Relaxed point defects in Cu2SnZnSe4 (I-4)

Each is one defect in a periodic cell, named by the atoms that it adds and removes. Nearby atoms may have rearranged, and its site needn't be the most stable one. Unless it was free, the lattice is the bulk crystal's, which may come from another functional.

One Zn vacancy (Cu12Se24Sn6Zn5), relaxed in r2SCAN:
47
Lattice="2.8495 -8.5485 -5.692 2.8495 8.5485 -5.692 8.5485 -2.8495 5.692" pbc="T T T"
Cu 5.743 -2.91 -8.601
Zn 8.54 -0.029 -8.546
Cu 5.696 2.851 -8.513
Se 4.245 -4.188 -7.16
Se 7.173 -1.552 -7.174
Se 4.227 1.518 -7.138
Sn 5.75 -5.773 -5.735
Cu 8.619 -2.894 -5.735
Cu 2.87 -2.847 -5.689
Sn 5.782 0.038 -5.65
Sn 11.392 0 -5.694
Cu 8.499 2.777 -5.655
Cu 2.887 2.932 -5.652
Cu 2.851 8.542 -5.69
Sn 5.629 5.654 -5.649
Se 4.172 -7.171 -4.205
Se 7.211 -4.224 -4.231
Se 12.931 -4.239 -4.209
Se 4.189 -1.452 -4.222
Se 9.875 -1.487 -4.21
Se 7.142 1.545 -4.138
Se 4.267 4.145 -4.142
Cu 8.546 -5.704 -2.87
Zn 5.688 -2.848 -2.851
Cu 8.521 0.047 -2.911
Zn 11.425 -2.852 -2.833
Cu 2.905 0.046 -2.783
Zn 11.381 2.857 -2.839
Cu 8.495 5.665 -2.788
Se 4.405 1.416 -1.554
Se 7 4.288 -1.555
Se 10.023 -10.07 -1.485
Se 7.063 -7.026 -1.484
Se 4.323 -4.362 -1.459
Se 10.023 -4.378 -1.479
Se 1.383 -1.318 -1.49
Se 7.075 -1.312 -1.485
Se 10.011 1.332 -1.468
Sn 8.543 -2.843 0.003
Cu 5.621 0.033 -0.046
Sn 8.499 2.917 -0.047
Se 10.07 -7.069 1.481
Se 7.003 -4.324 1.474
Se 4.367 -1.389 1.461
Se 10.09 -1.373 1.477
Se 7.03 1.369 1.453
Zn 8.562 0.017 2.835
